Relaxed structures: F-43m BeSe(100) on I-4 Cu2ZnSnS4(100)

4 cells of BeSe(100) on 1 of Cu2ZnSnS4(100), with [010] along [010]; the film is strained by +4.7% and +4.4% in the plane and −3.8% along its normal. The learned potential PET-MAD placed the film on the substrate, for up to three pairs of terminations. DFT then relaxed up to 6 Å on each side of the interface, with the rest of the substrate held and the rest of the film rigid, and the same atoms of each slab alone.

The interface (28 Be, 18 Cu, 36 S, 28 Se, 9 Sn and 9 Zn atoms), relaxed in r2SCAN+rVV10:
128
Lattice="5.3958 0 0 0 10.7689 0 0 0 56" pbc="T T F"
S 1.429 9.623 7.021
S 3.938 6.584 7.086
Sn 2.661 8.156 8.335
Cu 0.255 10.191 8.727
Zn 5.148 5.97 8.785
Cu 2.686 2.675 9.553
S 1.24 1.166 9.879
S 4.138 4.163 9.931
S 1.423 6.748 10.029
S 4.058 9.38 10.009
Cu 2.729 5.372 11.306
Cu 0.019 8.05 11.29
Zn 2.709 10.719 11.303
Sn 0.029 2.676 11.394
S 4.102 6.687 12.605
S 1.262 9.462 12.644
S 1.463 4.11 12.74
S 3.975 1.28 12.768
Cu 0 0 14.032
Cu 2.698 2.692 14.032
Zn 0 5.385 14.032
Sn 2.698 8.077 14.032
S 1.393 1.3 15.302
S 3.968 4.085 15.337
S 4.125 9.469 15.425
S 1.305 6.684 15.459
Zn 2.698 0 16.73
Sn 0 2.692 16.73
Cu 2.698 5.385 16.73
Cu 0 8.077 16.73
S 4.091 6.684 18
S 1.27 9.469 18.035
S 1.428 4.085 18.123
S 4.003 1.3 18.157
Cu 0 0 19.428
Cu 2.698 2.692 19.428
Zn 0 5.385 19.428
Sn 2.698 8.077 19.428
S 1.393 1.3 20.698
S 3.968 4.085 20.733
S 4.125 9.469 20.821
S 1.305 6.684 20.855
Zn 2.698 0 22.126
Sn 0 2.692 22.126
Cu 2.698 5.385 22.126
Cu 0 8.077 22.126
S 4.091 6.684 23.396
S 1.27 9.469 23.431
S 1.428 4.085 23.518
S 4.003 1.3 23.553
Cu 0 0 24.824
Cu 2.698 2.692 24.824
Zn 0 5.385 24.824
Sn 2.698 8.077 24.824
S 1.392 1.3 26.085
S 3.967 4.083 26.125
S 4.125 9.471 26.217
S 1.308 6.685 26.251
Zn 2.694 0.012 27.514
Sn 5.392 2.684 27.526
Cu 2.715 5.394 27.514
Cu 0.009 8.083 27.507
S 4.101 6.698 28.791
S 1.264 9.462 28.841
S 3.994 1.287 28.946
S 1.43 4.103 28.89
Cu 2.663 2.672 30.151
Zn 5.368 5.331 30.208
Sn 2.729 8.108 30.196
Cu 5.351 10.746 30.227
Se 1.345 1.328 31.604
Se 4.005 4.015 31.628
S 1.291 6.71 31.667
S 4.112 9.482 31.676
Be 2.672 0.045 32.794
Be 0.022 2.661 32.785
Be 2.704 5.366 32.817
Be 5.374 8.104 32.803
Se 4.047 1.339 34.046
Se 1.341 4.053 34.041
Se 4.04 6.748 34.025
Se 1.344 9.416 34.025
Be 5.386 0.008 35.269
Be 2.697 2.694 35.264
Be 0.001 5.383 35.27
Be 2.688 8.084 35.273
Se 1.344 1.35 36.504
Se 4.042 4.044 36.504
Se 1.343 6.736 36.505
Se 4.04 9.426 36.506
Be 2.692 0.004 37.741
Be 5.39 2.697 37.741
Be 2.692 5.389 37.741
Be 5.39 8.081 37.741
Se 4.041 1.351 38.981
Se 1.343 4.043 38.981
Se 4.041 6.735 38.981
Se 1.343 9.427 38.981
Be 5.39 0.004 40.221
Be 2.692 2.697 40.221
Be 5.39 5.389 40.221
Be 2.692 8.081 40.221
Se 1.343 1.351 41.461
Se 4.041 4.043 41.461
Se 1.343 6.735 41.461
Se 4.041 9.427 41.461
Be 2.692 0.004 42.701
Be 5.39 2.697 42.701
Be 2.692 5.389 42.701
Be 5.39 8.081 42.701
Se 4.043 1.349 43.918
Se 1.345 4.043 43.936
Se 4.043 6.734 43.918
Se 1.345 9.427 43.936
Be 5.373 0.025 45.16
Be 2.714 2.678 45.159
Be 5.373 5.409 45.16
Be 2.714 8.063 45.159
Se 1.345 1.353 46.408
Se 4.043 4.045 46.41
Se 1.345 6.737 46.408
Se 4.043 9.429 46.41
Be 0.358 3.059 47.493
Be 2.333 5.03 47.493
Be 0.358 8.444 47.493
Be 2.333 10.415 47.493
Se 1.339 4.051 49.006
Se 1.339 9.436 49.006

The strained slab of F-43m BeSe(100) alone (28 Be and 28 Se atoms), relaxed in r2SCAN+rVV10:
56
Lattice="5.3958 0 0 0 10.7689 0 0 0 30.72" pbc="T T F"
Se 1.342 1.346 6.563
Se 1.343 6.73 6.563
Be 2.334 0.357 8.059
Be 0.352 2.336 8.06
Be 2.334 5.742 8.059
Be 0.352 7.72 8.059
Se 4.041 1.347 9.158
Se 1.343 4.039 9.16
Se 4.041 6.731 9.158
Se 1.343 9.423 9.16
Be 2.714 2.714 10.414
Be 5.369 5.365 10.414
Be 2.714 8.099 10.414
Be 5.369 10.749 10.414
Se 1.343 1.347 11.638
Se 1.343 6.732 11.638
Se 4.042 4.04 11.66
Se 4.042 9.424 11.66
Be 2.693 0.002 12.882
Be 5.391 2.694 12.882
Be 2.693 5.386 12.882
Be 5.391 8.079 12.882
Se 4.042 1.348 14.122
Se 1.344 4.04 14.122
Se 4.042 6.732 14.122
Se 1.344 9.425 14.122
Be 5.391 0.002 15.362
Be 2.693 2.694 15.362
Be 5.391 5.386 15.362
Be 2.693 8.079 15.362
Se 1.344 1.348 16.602
Se 4.042 4.04 16.602
Se 1.344 6.732 16.602
Se 4.042 9.425 16.602
Be 2.693 0.002 17.841
Be 5.391 2.694 17.841
Be 2.693 5.386 17.841
Be 5.391 8.079 17.841
Se 4.043 1.347 19.058
Se 1.345 4.04 19.076
Se 4.043 6.731 19.058
Se 1.345 9.424 19.076
Be 5.374 0.022 20.301
Be 2.715 2.676 20.3
Be 5.374 5.407 20.301
Be 2.715 8.06 20.3
Se 1.346 1.35 21.549
Se 1.346 6.734 21.549
Se 4.044 4.042 21.55
Se 4.044 9.426 21.55
Be 0.359 3.057 22.634
Be 2.334 5.028 22.634
Be 0.359 8.441 22.634
Be 2.334 10.412 22.634
Se 1.339 4.048 24.146
Se 1.339 9.433 24.146

The interface (28 Be, 18 Cu, 36 S, 28 Se, 9 Sn and 9 Zn atoms), relaxed in r2SCAN+rVV10:
128
Lattice="5.3958 0 0 0 10.7689 0 0 0 56" pbc="T T F"
S 1.843 4.797 7.049
S 3.369 6.274 7.152
Sn 2.123 8.341 8.263
Zn 5.387 5.524 8.438
Cu 2.264 3.329 8.638
Cu 0.347 10.395 9.028
S 1.499 1.409 9.571
S 4.068 4.079 9.724
S 4.008 9.297 9.736
S 1.252 6.74 9.947
Cu 2.706 5.37 11.042
Zn 2.773 10.751 11.034
Sn 0.036 2.68 11.126
Cu 5.345 8.118 11.189
S 4.066 6.667 12.393
S 1.294 9.521 12.404
S 4.011 1.289 12.519
S 1.458 4.083 12.502
Cu 0 0 13.799
Cu 2.698 2.692 13.799
Zn 0 5.385 13.799
Sn 2.698 8.077 13.799
S 1.393 1.3 15.069
S 3.968 4.085 15.104
S 1.305 6.684 15.226
S 4.125 9.469 15.192
Zn 2.698 0 16.497
Sn 0 2.692 16.497
Cu 2.698 5.385 16.497
Cu 0 8.077 16.497
S 4.091 6.684 17.767
S 1.27 9.469 17.802
S 4.003 1.3 17.924
S 1.428 4.085 17.89
Cu 0 0 19.195
Cu 2.698 2.692 19.195
Zn 0 5.385 19.195
Sn 2.698 8.077 19.195
S 1.393 1.3 20.465
S 3.968 4.085 20.5
S 1.305 6.684 20.622
S 4.125 9.469 20.587
Zn 2.698 0 21.892
Sn 0 2.692 21.892
Cu 2.698 5.385 21.892
Cu 0 8.077 21.892
S 4.091 6.684 23.163
S 1.27 9.469 23.198
S 4.003 1.3 23.32
S 1.428 4.085 23.285
Cu 0 0 24.59
Cu 2.698 2.692 24.59
Zn 0 5.385 24.59
Sn 2.698 8.077 24.59
S 1.36 1.354 25.778
S 3.941 4.109 25.94
S 1.3 6.66 26.028
S 4.181 9.42 25.973
Zn 2.723 0.079 27.103
Sn 0.001 2.692 27.273
Cu 2.645 5.405 27.384
Cu 5.324 7.94 27.401
S 1.415 9.452 28.326
S 3.986 1.278 28.685
S 1.417 3.991 28.759
S 3.998 6.639 28.752
Cu 0.063 10.608 29.69
Sn 3.319 8.824 29.903
Zn 5.147 5.072 29.988
Cu 2.651 2.55 30.073
S 0.912 8.085 30.96
Se 1.252 1.064 31.43
S 4.062 3.679 31.525
Se 1.344 5.981 31.737
Be 5.39 2.465 32.599
Be 3.049 4.96 32.765
Be 2.39 0.092 32.949
Be 0.423 7.65 32.891
Se 4.086 1.086 33.957
Se 1.43 3.752 33.966
Se 4.159 6.537 33.974
Se 1.473 9.194 34.094
Be 2.762 2.44 35.229
Be 0.116 5.136 35.207
Be 2.823 7.827 35.277
Be 0.034 10.526 35.259
Se 1.413 1.101 36.478
Se 4.132 3.795 36.456
Se 1.443 6.482 36.474
Se 4.138 9.176 36.504
Be 0.084 2.446 37.714
Be 2.782 5.138 37.714
Be 0.084 7.831 37.714
Be 2.782 10.523 37.714
Se 4.131 1.1 38.954
Se 1.433 3.792 38.954
Se 4.131 6.485 38.954
Se 1.433 9.177 38.954
Be 2.782 2.446 40.194
Be 0.084 5.138 40.194
Be 2.782 7.831 40.194
Be 0.084 10.523 40.194
Se 1.433 1.1 41.434
Se 4.131 3.792 41.434
Se 1.433 6.485 41.434
Se 4.131 9.177 41.434
Be 0.084 2.446 42.674
Be 2.782 5.138 42.674
Be 0.084 7.831 42.674
Be 2.782 10.523 42.674
Se 4.132 1.099 43.891
Se 1.434 3.792 43.909
Se 4.132 6.483 43.891
Se 1.434 9.177 43.909
Be 2.803 2.428 45.132
Be 0.067 5.159 45.133
Be 2.803 7.812 45.132
Be 0.067 10.543 45.133
Se 1.435 1.102 46.382
Se 4.132 3.794 46.383
Se 1.435 6.487 46.382
Se 4.132 9.179 46.383
Be 0.448 2.809 47.466
Be 2.423 4.78 47.467
Be 0.448 8.193 47.466
Be 2.423 10.164 47.467
Se 1.428 3.801 48.979
Se 1.428 9.185 48.979

The interface (28 Be, 18 Cu, 36 S, 28 Se, 9 Sn and 9 Zn atoms), relaxed in r2SCAN+rVV10:
128
Lattice="5.3958 0 0 0 10.7689 0 0 0 56" pbc="T T F"
S 1.843 4.797 7.415
S 3.369 6.274 7.519
Sn 2.123 8.341 8.629
Zn 5.387 5.524 8.805
Cu 2.264 3.329 9.005
Cu 0.347 10.395 9.395
S 1.499 1.409 9.938
S 4.068 4.079 10.09
S 4.008 9.297 10.103
S 1.252 6.74 10.313
Cu 2.706 5.37 11.408
Zn 2.773 10.751 11.401
Sn 0.036 2.68 11.493
Cu 5.345 8.118 11.556
S 4.066 6.667 12.76
S 1.294 9.521 12.77
S 4.011 1.289 12.886
S 1.458 4.083 12.869
Cu 0 0 14.165
Cu 2.698 2.692 14.165
Zn 0 5.385 14.165
Sn 2.698 8.077 14.165
S 1.393 1.3 15.436
S 3.968 4.085 15.471
S 1.305 6.684 15.593
S 4.125 9.469 15.558
Zn 2.698 0 16.863
Sn 0 2.692 16.863
Cu 2.698 5.385 16.863
Cu 0 8.077 16.863
S 4.091 6.684 18.134
S 1.27 9.469 18.168
S 4.003 1.3 18.291
S 1.428 4.085 18.256
Cu 0 0 19.561
Cu 2.698 2.692 19.561
Zn 0 5.385 19.561
Sn 2.698 8.077 19.561
S 1.393 1.3 20.832
S 3.968 4.085 20.866
S 1.305 6.684 20.989
S 4.125 9.469 20.954
Zn 2.698 0 22.259
Sn 0 2.692 22.259
Cu 2.698 5.385 22.259
Cu 0 8.077 22.259
S 4.091 6.684 23.53
S 1.27 9.469 23.564
S 4.003 1.3 23.687
S 1.428 4.085 23.652
Cu 0 0 24.957
Cu 2.698 2.692 24.957
Zn 0 5.385 24.957
Sn 2.698 8.077 24.957
S 1.367 1.319 26.211
S 3.967 4.075 26.262
S 4.111 9.492 26.346
S 1.302 6.693 26.371
Sn 5.383 2.682 27.69
Cu 2.715 5.419 27.666
Cu 0.018 8.094 27.664
Zn 2.602 10.757 27.655
S 4.062 6.76 28.872
S 1.425 4.122 29.006
S 1.328 9.408 28.982
S 3.912 1.3 29.123
Cu 4.956 10.3 29.923
Cu 3.052 3.13 30.115
Zn 0.051 5.604 30.304
Sn 3.145 8.474 30.547
S 1.601 6.782 31.52
S 4.212 4.184 31.592
Be 5.283 3.09 32.879
Be 0.635 7.851 32.897
Se 4.296 1.339 33.58
Se 1.677 9.568 33.595
Se 1.591 4.033 33.73
Se 4.351 6.854 33.724
Be 0.287 0.103 34.832
Be 3.006 2.684 34.866
Be 0.301 5.473 34.918
Be 2.977 8.228 34.883
Se 1.634 1.404 36.144
Se 4.322 4.104 36.137
Se 1.658 6.826 36.146
Se 4.351 9.527 36.137
Be 2.996 0.083 37.366
Be 0.298 2.775 37.358
Be 2.994 5.471 37.366
Be 0.293 8.166 37.36
Se 4.343 1.43 38.606
Se 1.646 4.122 38.606
Se 4.343 6.814 38.606
Se 1.646 9.507 38.606
Be 0.297 0.084 39.846
Be 2.994 2.776 39.846
Be 0.297 5.468 39.846
Be 2.994 8.161 39.846
Se 1.646 1.43 41.086
Se 4.343 4.122 41.086
Se 1.646 6.814 41.086
Se 4.343 9.507 41.086
Be 2.994 0.084 42.326
Be 0.297 2.776 42.326
Be 2.994 5.468 42.326
Be 0.297 8.161 42.326
Se 4.343 1.43 43.566
Se 1.646 4.122 43.566
Se 4.343 6.814 43.566
Se 1.646 9.507 43.566
Be 0.297 0.085 44.788
Be 2.995 2.777 44.796
Be 0.297 5.47 44.788
Be 2.995 8.162 44.796
Se 1.645 1.426 46.027
Se 4.348 4.127 46.03
Se 1.645 6.811 46.027
Se 4.348 9.511 46.03
Be 2.992 0.082 47.297
Be 0.296 2.772 47.293
Be 2.992 5.466 47.297
Be 0.296 8.156 47.293
Be 0.297 0.086 48.574
Se 4.261 1.509 48.571
Se 1.72 4.038 48.57
Be 0.297 5.471 48.574
Se 4.261 6.893 48.571
Se 1.72 9.422 48.57

The strained slab of F-43m BeSe(100) alone (28 Be and 28 Se atoms), relaxed in r2SCAN+rVV10:
56
Lattice="5.3958 0 0 0 10.7689 0 0 0 28" pbc="T T F"
Se 4.252 1.369 6.516
Be 0.289 2.791 6.522
Se 1.712 4.222 6.513
Se 4.252 6.755 6.517
Be 0.288 8.176 6.528
Se 1.712 9.606 6.513
Be 0.282 0.101 7.79
Be 2.979 2.795 7.789
Be 0.28 5.487 7.791
Be 2.979 8.18 7.789
Se 1.628 1.451 9.056
Se 4.331 4.137 9.055
Se 1.629 6.836 9.056
Se 4.333 9.521 9.057
Be 2.979 0.103 10.286
Be 0.281 2.794 10.294
Be 2.98 5.486 10.287
Be 0.282 8.178 10.295
Se 4.331 1.446 11.519
Se 1.633 4.138 11.519
Se 4.331 6.83 11.519
Se 1.633 9.522 11.519
Be 0.284 0.099 12.759
Be 2.982 2.792 12.759
Be 0.284 5.484 12.759
Be 2.982 8.176 12.759
Se 1.633 1.446 13.999
Se 4.331 4.138 13.999
Se 1.633 6.83 13.999
Se 4.331 9.522 13.999
Be 2.982 0.099 15.239
Be 0.284 2.792 15.239
Be 2.982 5.484 15.239
Be 0.284 8.176 15.239
Se 4.331 1.446 16.479
Se 1.633 4.138 16.479
Se 4.331 6.83 16.479
Se 1.633 9.522 16.479
Be 0.285 0.101 17.702
Be 2.982 2.793 17.709
Be 0.285 5.485 17.702
Be 2.982 8.177 17.709
Se 1.633 1.442 18.941
Se 4.336 4.142 18.944
Se 1.633 6.826 18.941
Se 4.336 9.527 18.944
Be 2.979 0.097 20.21
Be 0.283 2.787 20.206
Be 2.979 5.482 20.21
Be 0.283 8.172 20.206
Be 0.284 0.102 21.487
Se 4.249 1.524 21.484
Se 1.708 4.053 21.483
Be 0.284 5.486 21.487
Se 4.249 6.909 21.484
Se 1.708 9.438 21.483
